Relaxed point defects in Ge2TaNb3Te8 (P1)

Each is one defect in a periodic cell, named by the atoms that it adds and removes. Nearby atoms may have rearranged, and its site needn't be the most stable one. Unless it was free, the lattice is the bulk crystal's, which may come from another functional.

One interstitial Nb atom (Ge8Nb13Ta4Te32, charge -3), loosely relaxed in r2SCAN+rVV10:
57
Lattice="5.4989 5.9537 -7.1986 -7.4592 5.9423 -7.1923 -5.4849 9.9208 7.1929" pbc="T T T"
Te -5.649 14.734 -9.113
Te -2.358 9.008 -9.012
Te 0.481 10.786 -8.978
Te -2.797 12.846 -8.956
Ta -6.78 16.557 -7.276
Nb -3.536 7.157 -7.208
Nb 2.956 7.22 -7.154
Nb -3.533 15.133 -7.249
Ta -6.759 8.641 -7.134
Ta -0.328 8.668 -7.097
Ge -4.271 9.828 -7.107
Ge 2.258 9.907 -7.081
Nb -4.772 12.522 -6.957
Nb -1.879 11.126 -6.83
Te -2.854 4.92 -5.352
Te -6.065 18.723 -5.396
Te 3.65 4.981 -5.306
Te -5.627 6.781 -5.279
Te 0.849 6.814 -5.278
Te -5.61 14.85 -5.32
Te -2.413 8.758 -5.163
Te -8.831 8.912 -5.198
Te -6.103 10.701 -5.149
Te 0.386 10.736 -5.13
Te -2.484 13.454 -5.138
Nb -3.552 11.164 -4.216
Te -4.563 9.225 -2.271
Te -1.476 10.946 -2.025
Te -7.872 10.964 -1.988
Te -4.965 12.838 -2.042
Te 1.357 12.793 -2.004
Te -8.321 14.962 -1.983
Te -1.822 15.035 -1.939
Te -11.116 16.845 -1.918
Te -4.62 16.883 -1.867
Te -1.379 3.095 -1.826
Te 1.376 4.932 -1.798
Te -2.004 6.975 -1.819
Ge -6.257 7.899 -0.192
Nb -2.594 9.177 -0.063
Ta -5.743 10.642 -0.132
Ge -9.727 11.874 -0.126
Nb -7.125 13.165 -0.12
Nb -0.709 13.168 -0.085
Nb -10.419 14.565 -0.086
Nb -3.91 14.629 -0.051
Ge -0.008 7.906 -0.007
Ge -3.227 11.903 -0.046
Ge -6.482 15.872 -0.029
Nb -0.708 5.263 0.098
Nb -3.942 6.598 0.206
Te -7.866 11.04 1.774
Te -1.393 10.99 1.821
Te -5.069 12.811 1.815
Te -4.62 8.949 1.879
Te -1.846 7.054 1.996
Ge -5.486 9.92 7.182

One interstitial Nb atom (Ge8Nb13Ta4Te32, charge +2, atomic moments summing to 2.4 μB), relaxed in r2SCAN+rVV10:
57
Lattice="5.4989 5.9537 -7.1986 -7.4592 5.9423 -7.1923 -5.4849 9.9208 7.1929" pbc="T T T"
Te 0.39 10.867 -9.17
Te -2.38 8.975 -9.052
Te -2.834 12.98 -9.097
Te -5.616 14.809 -9.052
Nb 2.924 7.23 -7.252
Ta -0.28 8.648 -7.196
Ta -6.794 8.665 -7.227
Ge -4.235 9.901 -7.172
Nb -1.674 11.202 -7.206
Nb -4.881 12.618 -7.157
Ge -0.984 13.89 -7.172
Nb -3.508 15.153 -7.179
Ta -6.755 16.601 -7.171
Ge -4.219 17.844 -7.205
Nb -3.556 7.19 -7.147
Ge -7.373 13.917 -6.999
Te 3.657 5.049 -5.353
Te -5.835 6.796 -5.372
Te 0.445 10.86 -5.356
Te -2.873 4.944 -5.325
Te 0.875 6.876 -5.312
Te -8.879 8.987 -5.324
Te -6.053 10.798 -5.272
Te -2.794 12.953 -5.269
Te -8.836 16.968 -5.276
Te -6.071 18.795 -5.321
Te -2.329 8.974 -5.237
Te -5.564 14.855 -5.223
Nb -3.73 6.955 -3.603
Te -1.883 14.927 -1.995
Te -1.387 3.082 -1.943
Te 1.437 4.893 -1.884
Te -4.589 8.965 -1.874
Te -7.872 10.982 -1.905
Te -1.351 10.961 -1.899
Te -5.078 12.808 -1.914
Te 1.415 12.787 -1.938
Te -8.323 14.955 -1.907
Te -11.083 16.834 -1.94
Te -4.655 16.83 -1.941
Te -1.624 7.11 -1.842
Ge -0.074 15.856 -0.216
Nb -3.898 6.707 -0.062
Ge -3.221 3.985 -0.041
Nb -0.665 5.232 0.015
Nb -2.5 9.222 0.03
Ta -5.798 10.664 -0.003
Ge -3.22 11.916 -0.011
Nb -7.144 13.157 -0.005
Nb -0.685 13.171 -0.046
Nb -10.438 14.594 -0.047
Nb -3.932 14.616 -0.035
Ge -6.464 15.886 -0.04
Te -1.861 6.994 1.928
Te -4.62 8.873 1.889
Te -7.848 10.993 1.905
Te -5.048 12.82 1.887

One interstitial Nb atom (Ge8Nb13Ta4Te32, charge -2, atomic moments summing to 2.4 μB), loosely relaxed in r2SCAN+rVV10:
57
Lattice="5.4989 5.9537 -7.1986 -7.4592 5.9423 -7.1923 -5.4849 9.9208 7.1929" pbc="T T T"
Te -5.632 14.719 -9.095
Te -2.37 9.008 -9.032
Te 0.407 10.819 -8.988
Te -2.801 12.915 -9.019
Ta -6.764 16.557 -7.253
Nb -3.529 7.174 -7.193
Nb 2.954 7.209 -7.181
Ta -6.762 8.653 -7.157
Nb -3.541 15.171 -7.24
Ta -0.294 8.651 -7.128
Ge -4.235 9.89 -7.1
Ge 2.265 9.894 -7.101
Nb -4.835 12.585 -7.058
Nb -1.724 11.147 -7.026
Te -6.054 18.72 -5.366
Te -2.838 4.947 -5.336
Te 3.652 4.992 -5.314
Te -5.622 6.817 -5.279
Te 0.857 6.813 -5.292
Te -2.579 13.306 -5.288
Te -5.614 14.847 -5.311
Te -8.839 16.914 -5.347
Te -2.363 8.81 -5.187
Te -8.839 8.922 -5.231
Te -6.138 10.761 -5.17
Te 0.395 10.75 -5.172
Nb -3.614 11.11 -4.033
Te -4.601 9.159 -2.186
Te -7.859 10.971 -1.974
Te -1.451 10.954 -1.968
Te -4.989 12.821 -2.001
Te 1.373 12.802 -1.971
Te -8.327 14.965 -1.962
Te -1.387 3.081 -1.858
Te -1.816 15.001 -1.939
Te -11.104 16.837 -1.904
Te -4.623 16.853 -1.894
Te 1.394 4.907 -1.834
Te -1.963 6.983 -1.845
Ge -6.27 7.91 -0.18
Ta -5.764 10.638 -0.076
Ge -9.718 11.893 -0.095
Nb -7.144 13.15 -0.094
Nb -0.699 13.161 -0.06
Nb -10.418 14.586 -0.055
Ge -0.026 7.909 0.005
Nb -2.602 9.166 -0.035
Ge -3.232 11.894 0.005
Nb -3.904 14.617 -0.049
Ge -6.477 15.864 -0.035
Nb -0.714 5.246 0.061
Nb -3.939 6.592 0.173
Te -7.863 11.03 1.823
Te -5.071 12.821 1.849
Te -4.643 8.91 1.915
Te -1.847 7.045 1.979
Ge -5.48 9.919 7.18

One interstitial Te atom (Ge8Nb12Ta4Te33, charge +2), loosely relaxed in r2SCAN+rVV10:
57
Lattice="5.4989 5.9537 -7.1986 -7.4592 5.9423 -7.1923 -5.4849 9.9208 7.1929" pbc="T T T"
Te -2.399 8.968 -9.155
Te 0.411 10.806 -9.152
Te -2.839 12.954 -9.221
Te -5.575 14.786 -9.163
Te -5.939 18.691 -9.097
Ge -4.262 9.902 -7.298
Nb -1.697 11.165 -7.305
Nb -4.979 12.589 -7.349
Nb -3.531 15.147 -7.284
Ge -7.476 5.993 -7.152
Ge -1.038 5.969 -7.184
Nb -3.57 7.21 -7.227
Ta -6.811 8.666 -7.21
Ta -0.347 8.671 -7.219
Ta -6.705 16.566 -7.23
Nb 2.87 7.342 -7.105
Te -2.989 12.909 -5.534
Te -2.44 9.027 -5.351
Te -6.058 10.848 -5.369
Te 0.377 10.834 -5.366
Te -5.624 14.78 -5.357
Te -8.83 16.927 -5.384
Te -6.095 18.767 -5.378
Te -2.849 5.013 -5.297
Te 3.61 5.042 -5.34
Te -5.647 6.875 -5.311
Te 0.765 6.921 -5.266
Te -8.847 9.064 -5.267
Te -1.316 12.909 -3.033
Te 1.337 4.84 -2.001
Te -1.897 6.965 -1.954
Te -4.682 8.87 -1.979
Te -1.186 10.399 -2.024
Te -7.869 11.01 -1.953
Te -1.43 3.07 -1.888
Te -5.083 12.865 -1.938
Te -8.321 14.978 -1.933
Te -11.151 16.786 -1.923
Te -4.708 16.873 -1.912
Te -2.002 15.358 -1.832
Ge -6.514 7.934 -0.11
Ta -5.806 10.646 -0.061
Ge -3.265 11.921 -0.068
Nb -0.749 13.178 -0.128
Ge -3.278 4.014 -0.011
Nb -0.709 5.251 -0.03
Nb -3.976 6.676 -0.042
Ge -0.028 7.919 -0.031
Nb -2.622 9.196 -0.04
Ge -9.669 11.883 0.005
Nb -7.161 13.178 -0.029
Nb -10.391 14.592 -0.03
Nb -3.984 14.675 -0.005
Te -4.679 8.883 1.845
Te -5.039 12.796 1.848
Te -1.882 7.041 1.867
Te -7.848 10.96 1.859

One interstitial Te atom (Ge8Nb12Ta4Te33, charge +4), relaxed in r2SCAN+rVV10:
57
Lattice="5.4989 5.9537 -7.1986 -7.4592 5.9423 -7.1923 -5.4849 9.9208 7.1929" pbc="T T T"
Te -6.015 10.793 -9.054
Te 0.42 10.807 -9.076
Te -2.84 12.996 -9.113
Te -5.634 14.8 -9.085
Te -2.365 8.987 -8.995
Ge -4.226 17.83 -7.279
Ge -0.975 5.971 -7.158
Nb 2.92 7.23 -7.209
Ta -6.785 8.645 -7.166
Ge -4.221 9.938 -7.163
Nb -1.627 11.269 -7.222
Nb -4.888 12.632 -7.175
Nb -3.516 15.167 -7.228
Ta -6.783 16.58 -7.215
Ta -0.252 8.694 -7.145
Nb -3.525 7.199 -7.043
Ge -7.389 13.909 -7.032
Te 3.658 5.023 -5.358
Te -6.116 18.717 -5.366
Te -5.985 6.641 -5.346
Te 0.877 6.874 -5.27
Te -8.873 8.993 -5.284
Te -2.182 9.322 -5.271
Te -6.035 10.8 -5.255
Te 0.492 10.906 -5.293
Te -2.798 13.026 -5.29
Te -5.566 14.858 -5.266
Te -8.854 16.957 -5.301
Te -2.987 4.555 -5.226
Te -3.564 7.034 -4.073
Te 1.394 12.788 -1.962
Te -1.914 14.953 -2.004
Te -1.381 3.066 -1.89
Te -4.629 8.917 -1.868
Te -7.848 11 -1.944
Te -1.38 10.967 -1.924
Te -5.054 12.833 -1.938
Te -8.329 14.998 -1.872
Te -11.05 16.848 -1.881
Te -4.709 16.83 -1.881
Te -1.668 7.076 -1.788
Ge -0.094 15.837 -0.278
Nb -0.707 13.159 -0.077
Ge -3.218 3.979 0.006
Nb -0.647 5.227 0.046
Nb -3.893 6.703 -0.001
Ge -6.477 7.976 0.019
Nb -2.524 9.223 0.01
Ta -5.786 10.676 -0.012
Ge -3.226 11.914 -0.027
Nb -7.12 13.166 -0.046
Nb -10.446 14.565 -0.039
Nb -3.943 14.61 -0.017
Te -1.833 7.031 1.946
Te -4.619 8.897 1.899
Te -7.859 10.985 1.873
Te -5.045 12.812 1.89

One interstitial Te atom (Ge8Nb12Ta4Te33, charge -2), relaxed in r2SCAN+rVV10:
57
Lattice="5.4989 5.9537 -7.1986 -7.4592 5.9423 -7.1923 -5.4849 9.9208 7.1929" pbc="T T T"
Te -2.351 9.031 -9.072
Te 0.343 10.896 -9.05
Te -2.887 12.981 -9.098
Te -5.699 14.838 -9.133
Nb 3.01 7.209 -7.262
Nb -3.581 15.235 -7.272
Nb -3.502 7.18 -7.242
Ta -0.274 8.646 -7.19
Ta -6.763 8.721 -7.198
Ge 2.195 9.918 -7.174
Nb -4.99 12.707 -7.206
Ge -1.003 13.904 -7.228
Ta -6.762 16.627 -7.19
Ge -4.2 9.956 -7.077
Nb -1.786 11.234 -7.088
Te -2.856 4.857 -5.391
Te 1 6.793 -5.385
Te 3.683 5.022 -5.321
Te -5.599 6.889 -5.326
Te -8.86 8.983 -5.308
Te -6.198 10.93 -5.331
Te -2.863 13.282 -5.318
Te -5.651 14.888 -5.298
Te -8.837 16.992 -5.275
Te -6.022 18.802 -5.346
Te 0.338 10.769 -5.245
Te -1.954 7.982 -5.038
Te -3.087 10.34 -4.549
Te -7.849 10.991 -1.982
Te -5.018 12.798 -1.975
Te 1.378 12.829 -1.979
Te -8.324 14.963 -2.02
Te -1.794 14.966 -1.967
Te -4.582 16.855 -1.968
Te -1.404 3.123 -1.908
Te 1.353 4.913 -1.88
Te -4.661 8.84 -1.892
Te -11.133 16.873 -1.95
Te -1.956 6.998 -1.794
Te -1.359 10.996 -1.846
Ge -6.439 15.844 -0.166
Ta -5.794 10.664 -0.052
Ge -9.727 11.936 -0.11
Nb -7.148 13.163 -0.121
Nb -10.408 14.63 -0.098
Nb -3.882 14.607 -0.077
Ge 0.028 0.042 -0.045
Nb -0.77 5.262 0.019
Ge -0.054 7.966 0.028
Nb -2.577 9.218 0.041
Ge -3.225 11.912 -0.012
Nb -0.674 13.189 -0.024
Nb -4 6.691 0.105
Te -7.881 11.043 1.819
Te -5.083 12.846 1.831
Te -4.687 8.942 1.927
Te -1.898 7.048 1.966

One interstitial Te atom (Ge8Nb12Ta4Te33, charge +3, atomic moments summing to 0.8 μB), loosely relaxed in r2SCAN+rVV10:
57
Lattice="5.4989 5.9537 -7.1986 -7.4592 5.9423 -7.1923 -5.4849 9.9208 7.1929" pbc="T T T"
Te 0.44 10.82 -9.077
Te -2.848 13.003 -9.12
Te -5.64 14.796 -9.07
Te -2.366 9.001 -9.017
Te -6.034 10.819 -9.046
Ge -4.23 17.828 -7.283
Ge -0.984 5.967 -7.168
Nb 2.912 7.233 -7.219
Ta -6.804 8.637 -7.182
Ta -0.264 8.698 -7.159
Ge -4.229 9.935 -7.184
Nb -1.621 11.284 -7.238
Nb -4.886 12.631 -7.161
Nb -3.52 15.168 -7.221
Ta -6.786 16.579 -7.2
Nb -3.52 7.195 -7.07
Ge -7.384 13.907 -6.996
Te 3.646 5.028 -5.359
Te -5.94 6.674 -5.364
Te -6.12 18.728 -5.366
Te -3.013 4.554 -5.271
Te 0.86 6.877 -5.281
Te -8.87 8.976 -5.281
Te -2.215 9.338 -5.312
Te 0.478 10.898 -5.293
Te -2.792 13.021 -5.292
Te -8.858 16.968 -5.285
Te -6.021 10.783 -5.246
Te -5.553 14.871 -5.247
Te -3.438 7.004 -4.079
Te 1.38 12.775 -1.968
Te -1.92 14.953 -1.996
Te -1.391 3.083 -1.897
Te -4.607 8.899 -1.865
Te -7.852 10.986 -1.947
Te -1.385 10.953 -1.909
Te -5.055 12.82 -1.945
Te -8.337 14.982 -1.886
Te -11.059 16.846 -1.891
Te -4.708 16.836 -1.889
Te -1.633 7.084 -1.742
Ge -0.096 15.847 -0.233
Nb -7.118 13.156 -0.054
Nb -0.713 13.16 -0.073
Nb -10.472 14.565 -0.062
Ge -3.219 3.98 0.012
Nb -3.888 6.703 0.019
Ge -6.474 7.978 0.007
Nb -2.523 9.224 0.038
Ta -5.781 10.668 -0.017
Ge -3.232 11.914 -0.023
Nb -3.948 14.613 -0.028
Nb -0.644 5.225 0.079
Te -4.628 8.895 1.908
Te -7.855 10.984 1.871
Te -5.051 12.814 1.887
Te -1.833 7.027 1.977

One interstitial Te atom (Ge8Nb12Ta4Te33, charge -1, atomic moments summing to 0.7 μB), relaxed in r2SCAN+rVV10:
57
Lattice="5.4989 5.9537 -7.1986 -7.4592 5.9423 -7.1923 -5.4849 9.9208 7.1929" pbc="T T T"
Te -2.888 12.984 -9.106
Te -5.706 14.835 -9.13
Te -2.357 9.043 -9.03
Te 0.36 10.879 -9.042
Nb 3.001 7.211 -7.26
Nb -3.587 15.235 -7.278
Nb -3.493 7.172 -7.215
Ta -0.268 8.639 -7.184
Ta -6.772 8.712 -7.186
Ge 2.214 9.919 -7.17
Nb -4.98 12.7 -7.205
Ta -6.769 16.627 -7.194
Ge -4.221 9.964 -7.073
Nb -1.754 11.26 -7.099
Te -2.857 4.849 -5.385
Te 0.998 6.786 -5.379
Te 3.683 5.018 -5.324
Te -5.607 6.88 -5.314
Te -8.861 8.975 -5.298
Te 0.349 10.768 -5.26
Te -6.211 10.937 -5.321
Te -2.858 13.281 -5.321
Te -5.657 14.892 -5.3
Te -8.844 16.991 -5.286
Te -6.029 18.797 -5.347
Te -1.946 7.985 -5.033
Te -3.09 10.342 -4.578
Te -7.856 10.993 -1.988
Te -5.021 12.8 -1.979
Te 1.381 12.832 -1.977
Te -8.329 14.975 -2.014
Te -1.793 14.972 -1.97
Te -4.588 16.859 -1.97
Te -1.397 3.112 -1.909
Te 1.347 4.921 -1.876
Te -4.656 8.843 -1.897
Te -1.359 10.999 -1.853
Te -11.123 16.881 -1.933
Te -1.939 6.997 -1.793
Ge -6.434 15.841 -0.165
Ta -5.799 10.661 -0.061
Ge -9.726 11.934 -0.109
Nb -7.151 13.163 -0.122
Nb -10.41 14.621 -0.089
Nb -3.878 14.605 -0.08
Ge 0.023 0.04 -0.043
Nb -0.769 5.259 0.024
Ge -6.509 7.966 -0.047
Ge -0.056 7.97 0.031
Nb -2.583 9.225 0.033
Ge -3.23 11.915 -0.019
Nb -0.668 13.196 -0.03
Nb -3.993 6.685 0.094
Te -7.88 11.036 1.816
Te -5.082 12.842 1.826
Te -4.69 8.933 1.912
Te -1.899 7.05 1.962

Ge in place of one Ta atom (Ge9Nb12Ta3Te32, charge +1), loosely relaxed in r2SCAN+rVV10:
56
Lattice="5.4989 5.9537 -7.1986 -7.4592 5.9423 -7.1923 -5.4849 9.9208 7.1929" pbc="T T T"
Te -2.29 9.05 -9.082
Te 0.458 10.845 -9.102
Te -5.924 10.879 -9.125
Te -2.779 12.992 -9.087
Te -5.589 14.827 -9.086
Ge -0.991 5.962 -7.208
Nb 2.938 7.192 -7.198
Nb -3.476 7.276 -7.205
Ge -7.143 8.396 -7.191
Ta -0.258 8.66 -7.202
Ge -4.211 9.913 -7.186
Nb -1.606 11.214 -7.193
Nb -4.89 12.625 -7.187
Ge -7.4 13.824 -7.18
Nb -3.507 15.171 -7.199
Ta -6.741 16.578 -7.188
Te 3.639 4.994 -5.284
Te -2.859 5.057 -5.316
Te 0.849 6.843 -5.303
Te -5.605 6.954 -5.333
Te -2.282 9.032 -5.307
Te 0.46 10.832 -5.297
Te -2.775 12.992 -5.301
Te -5.578 14.825 -5.29
Te -8.822 16.892 -5.282
Te -6.063 18.776 -5.32
Te -5.925 10.881 -5.243
Te -1.584 3.092 -2.031
Te -1.766 6.938 -1.855
Te -4.568 8.853 -1.899
Te -1.36 10.934 -1.904
Te -7.834 10.987 -1.895
Te -5.063 12.803 -1.9
Te 1.392 12.823 -1.896
Te -1.85 14.92 -1.927
Te -8.348 14.981 -1.91
Te -4.63 16.784 -1.911
Te -11.098 16.892 -1.871
Ge -3.205 3.933 -0.004
Nb -0.524 5.061 0.007
Nb -3.888 6.64 0.006
Ge -6.425 7.945 -0.001
Nb -2.481 9.151 0.008
Ta -5.757 10.632 -0.003
Ge -9.71 11.924 -0.008
Ge -3.226 11.862 0.004
Nb -0.707 13.111 -0.009
Nb -7.16 13.181 -0.014
Nb -3.93 14.596 -0.01
Nb -10.45 14.687 -0.011
Ge -0.068 15.773 -0.009
Te -1.766 6.925 1.875
Te -4.574 8.852 1.905
Te -7.837 10.989 1.884
Te -5.072 12.815 1.888
Te -1.584 3.092 2.034

Ge in place of one Ta atom (Ge9Nb12Ta3Te32, charge -1), loosely relaxed in r2SCAN+rVV10:
56
Lattice="5.4989 5.9537 -7.1986 -7.4592 5.9423 -7.1923 -5.4849 9.9208 7.1929" pbc="T T T"
Te -2.291 9.041 -9.118
Te -5.933 10.886 -9.14
Te 0.425 10.86 -9.115
Te -2.783 12.993 -9.1
Te -5.604 14.83 -9.091
Ge -1.001 5.973 -7.206
Nb 2.938 7.193 -7.205
Nb -3.478 7.299 -7.21
Ge -7.192 8.399 -7.193
Ta -0.263 8.67 -7.209
Ge -4.217 9.912 -7.191
Ge 2.28 9.885 -7.214
Nb -1.63 11.185 -7.198
Nb -4.887 12.629 -7.193
Ge -7.41 13.823 -7.19
Nb -3.511 15.166 -7.205
Ta -6.755 16.582 -7.194
Te 3.635 4.987 -5.281
Te -2.874 5.071 -5.31
Te 0.847 6.858 -5.307
Te -5.627 6.981 -5.34
Te -2.279 9.024 -5.281
Te 0.434 10.844 -5.301
Te -2.781 12.986 -5.296
Te -5.589 14.829 -5.297
Te -8.823 16.89 -5.285
Te -6.054 18.787 -5.319
Te -5.934 10.889 -5.24
Te -1.614 3.108 -2.068
Te -1.776 6.924 -1.862
Te -4.579 8.86 -1.906
Te -1.364 10.939 -1.91
Te -7.836 10.988 -1.903
Te -5.072 12.818 -1.898
Te 1.394 12.837 -1.902
Te -1.857 14.908 -1.928
Te -8.352 14.992 -1.916
Te -4.631 16.789 -1.913
Te -11.118 16.912 -1.876
Nb -0.537 5.044 0
Nb -3.904 6.643 -0.001
Ge -6.444 7.935 -0.004
Nb -2.49 9.15 0
Ta -5.765 10.64 -0.005
Ge -9.717 11.924 -0.011
Ge -3.231 11.866 0
Nb -0.71 13.117 -0.008
Nb -7.17 13.182 -0.011
Nb -3.931 14.599 -0.002
Nb -10.445 14.695 -0.015
Ge -0.062 15.777 -0.014
Te -1.784 6.913 1.865
Te -4.585 8.855 1.901
Te -7.844 10.984 1.885
Te -5.084 12.816 1.891
Te -1.617 3.109 2.054

Ge in place of one Ta atom (Ge9Nb12Ta3Te32, charge -3), loosely relaxed in r2SCAN+rVV10:
56
Lattice="5.4989 5.9537 -7.1986 -7.4592 5.9423 -7.1923 -5.4849 9.9208 7.1929" pbc="T T T"
Te -2.324 9.004 -9.112
Te 0.399 10.849 -9.125
Te -2.799 12.987 -9.111
Te -5.609 14.837 -9.1
Ge -0.988 5.96 -7.206
Nb -3.479 7.22 -7.207
Nb 2.962 7.185 -7.2
Ge -7.027 8.674 -7.179
Ta -0.269 8.666 -7.214
Ge -4.261 9.878 -7.199
Ge 2.263 9.893 -7.224
Nb -1.675 11.161 -7.21
Nb -4.904 12.64 -7.199
Ge -7.446 13.861 -7.196
Nb -3.523 15.166 -7.206
Ta -6.767 16.575 -7.195
Te -2.826 5.016 -5.304
Te 3.663 4.982 -5.274
Te -5.591 6.817 -5.301
Te 0.866 6.857 -5.312
Te -2.306 8.999 -5.297
Te 0.411 10.842 -5.312
Te -5.983 10.932 -5.253
Te -2.791 12.975 -5.301
Te -5.597 14.83 -5.296
Te -8.824 16.9 -5.282
Te -6.044 18.758 -5.295
Te -1.572 3.114 -2.019
Te 1.471 4.985 -1.941
Te -1.824 6.994 -1.905
Te -4.609 8.87 -1.921
Te -7.838 10.987 -1.906
Te -1.374 10.962 -1.909
Te -5.049 12.806 -1.897
Te 1.407 12.809 -1.913
Te -8.308 14.934 -1.912
Te -1.826 14.903 -1.918
Te -11.086 16.741 -1.902
Te -4.608 16.781 -1.907
Nb -0.647 5.215 -0.002
Nb -3.924 6.661 -0.013
Ge -6.468 7.928 -0.012
Nb -2.527 9.186 -0.002
Ta -5.761 10.634 -0.004
Ge -9.707 11.91 -0.004
Ge -3.218 11.883 0.007
Nb -0.705 13.132 -0.002
Nb -7.131 13.158 -0.005
Nb -10.394 14.604 -0.008
Nb -3.905 14.59 0.005
Ge -0.016 15.866 -0.004
Te -1.835 6.982 1.897
Te -4.616 8.855 1.905
Te -7.843 10.977 1.898
Te -5.063 12.797 1.902
Te -1.582 3.132 2.009

Ge in place of one Ta atom (Ge9Nb12Ta3Te32, charge -2, atomic moments summing to 0.8 μB), relaxed in r2SCAN+rVV10:
56
Lattice="5.4989 5.9537 -7.1986 -7.4592 5.9423 -7.1923 -5.4849 9.9208 7.1929" pbc="T T T"
Te -2.301 9.029 -9.118
Te -5.936 10.897 -9.134
Te 0.411 10.858 -9.122
Te -2.787 12.999 -9.106
Te -5.602 14.837 -9.098
Ge -0.996 5.97 -7.207
Nb 2.954 7.192 -7.2
Nb -3.486 7.281 -7.208
Ge -7.187 8.453 -7.186
Ta -0.264 8.671 -7.211
Ge -4.223 9.913 -7.194
Ge 2.272 9.887 -7.219
Nb -1.649 11.18 -7.204
Nb -4.89 12.643 -7.195
Ge -7.416 13.836 -7.192
Nb -3.513 15.171 -7.204
Ta -6.757 16.577 -7.194
Te 3.645 4.977 -5.276
Te -2.858 5.058 -5.31
Te -5.623 6.925 -5.324
Te 0.856 6.857 -5.31
Te -2.286 9.015 -5.285
Te 0.421 10.847 -5.304
Te -5.936 10.898 -5.25
Te -2.782 12.989 -5.295
Te -5.588 14.834 -5.291
Te -8.82 16.888 -5.281
Te -6.046 18.777 -5.31
Te -1.605 3.114 -2.055
Te -1.786 6.951 -1.877
Te -4.59 8.868 -1.912
Te -1.367 10.94 -1.911
Te -7.832 10.988 -1.908
Te -5.067 12.814 -1.9
Te 1.401 12.826 -1.909
Te -1.845 14.903 -1.924
Te -8.338 14.977 -1.912
Te -4.618 16.789 -1.909
Te -11.117 16.852 -1.884
Nb -0.576 5.109 -0.003
Nb -3.909 6.647 -0.009
Ge -6.451 7.935 -0.008
Nb -2.502 9.163 0.001
Ta -5.761 10.641 -0.003
Ge -9.712 11.925 -0.011
Ge -3.227 11.868 0.003
Nb -0.724 13.108 -0.007
Nb -7.156 13.174 -0.009
Nb -3.919 14.594 0
Nb -10.426 14.671 -0.013
Ge -0.05 15.771 -0.007
Te -1.797 6.935 1.872
Te -4.595 8.853 1.902
Te -7.843 10.987 1.895
Te -5.079 12.811 1.897
Te -1.611 3.13 2.044

Ge in place of one Nb atom (Ge9Nb11Ta4Te32, charge +1), loosely relaxed in r2SCAN+rVV10:
56
Lattice="5.4989 5.9537 -7.1986 -7.4592 5.9423 -7.1923 -5.4849 9.9208 7.1929" pbc="T T T"
Te -5.866 18.715 -9.227
Te -2.359 8.985 -9.093
Te 0.407 10.804 -9.082
Te -2.878 12.974 -9.11
Te -5.689 14.901 -9.073
Ge -7.384 6.035 -7.194
Nb 3.004 7.117 -7.189
Nb -3.515 7.217 -7.192
Ta -0.288 8.632 -7.185
Ta -6.74 8.702 -7.19
Ge -4.22 9.943 -7.203
Ge 2.265 9.873 -7.193
Nb -1.69 11.181 -7.197
Nb -4.967 12.664 -7.211
Ge -1.033 13.873 -7.2
Nb -3.56 15.175 -7.209
Ta -6.926 16.751 -7.21
Ge -4.242 17.874 -7.2
Te -5.689 14.887 -5.351
Te 3.644 4.916 -5.328
Te -2.826 5.038 -5.287
Te 0.892 6.841 -5.294
Te -5.603 6.902 -5.275
Te -8.825 8.972 -5.302
Te -2.367 8.993 -5.296
Te 0.405 10.81 -5.309
Te -6.071 10.867 -5.301
Te -2.886 12.975 -5.299
Te -5.862 18.717 -5.183
Te -1.51 10.934 -1.956
Te -1.368 3.015 -1.883
Te 1.391 4.905 -1.914
Te -1.877 6.993 -1.915
Te -4.677 8.833 -1.897
Te -7.893 10.967 -1.912
Te -5.152 12.764 -1.893
Te -1.846 14.856 -1.871
Te -8.304 14.982 -1.906
Te -11.093 16.833 -1.915
Te -4.595 16.768 -1.881
Nb -0.708 5.234 -0.013
Nb -3.941 6.639 -0.003
Ge -0.055 7.994 -0.021
Nb -2.558 9.189 -0.016
Ta -5.841 10.599 -0.008
Ge -3.249 11.892 -0.016
Nb -7.192 13.154 -0.002
Ge -0.328 13.409 -0.007
Nb -3.976 14.537 0.002
Nb -10.385 14.626 -0.006
Ge -6.466 15.857 0.006
Te -1.865 6.993 1.888
Te -4.672 8.83 1.883
Te -1.513 10.935 1.918
Te -7.891 10.956 1.904
Te -5.146 12.75 1.875

Ge in place of one Nb atom (Ge9Nb11Ta4Te32, charge -1), loosely relaxed in r2SCAN+rVV10:
56
Lattice="5.4989 5.9537 -7.1986 -7.4592 5.9423 -7.1923 -5.4849 9.9208 7.1929" pbc="T T T"
Te -2.397 9.02 -9.09
Te 0.401 10.853 -9.098
Te -2.817 12.996 -9.081
Te -5.59 14.826 -9.089
Nb 2.806 7.027 -7.202
Nb -3.559 7.215 -7.196
Ta -6.788 8.623 -7.194
Ta -0.305 8.664 -7.201
Ge -4.242 9.911 -7.197
Ge 2.219 9.857 -7.215
Nb -1.668 11.204 -7.193
Nb -4.914 12.618 -7.192
Ge -7.45 13.845 -7.196
Nb -3.507 15.168 -7.182
Ta -6.749 16.577 -7.19
Te -2.908 5.063 -5.269
Te -5.624 6.895 -5.286
Te -2.397 9.021 -5.302
Te -6.095 10.809 -5.299
Te 0.417 10.842 -5.311
Te -2.833 12.961 -5.284
Te -5.602 14.806 -5.292
Te -8.811 16.879 -5.273
Te -6.041 18.741 -5.297
Te 0.741 6.946 -5.248
Te 3.879 5.079 -5.128
Te -1.606 15.007 -2.073
Te -4.738 16.872 -1.964
Te -1.434 2.95 -1.866
Te 1.366 4.873 -1.901
Te -1.854 6.984 -1.918
Te -4.616 8.912 -1.882
Te -1.357 10.94 -1.914
Te -7.819 11.021 -1.887
Te 1.418 12.792 -1.897
Te -5.05 12.92 -1.856
Te -8.393 14.98 -1.92
Te -11.107 16.825 -1.91
Nb -0.732 5.182 -0.005
Nb -3.934 6.671 -0.003
Ge -6.464 7.974 0.021
Nb -2.499 9.149 -0.001
Ta -5.738 10.742 0.012
Ge -3.154 11.803 0.011
Ge -9.695 11.915 0.01
Nb -0.666 13.14 0
Nb -7.208 13.254 0.005
Ge -3.49 14.355 0.003
Nb -10.432 14.615 0.002
Ge -0.013 15.844 -0.007
Ge -6.465 15.87 -0.006
Te -1.444 2.956 1.853
Te -1.854 6.964 1.908
Te -4.598 8.896 1.896
Te -7.824 11.032 1.905
Te -5.051 12.931 1.87
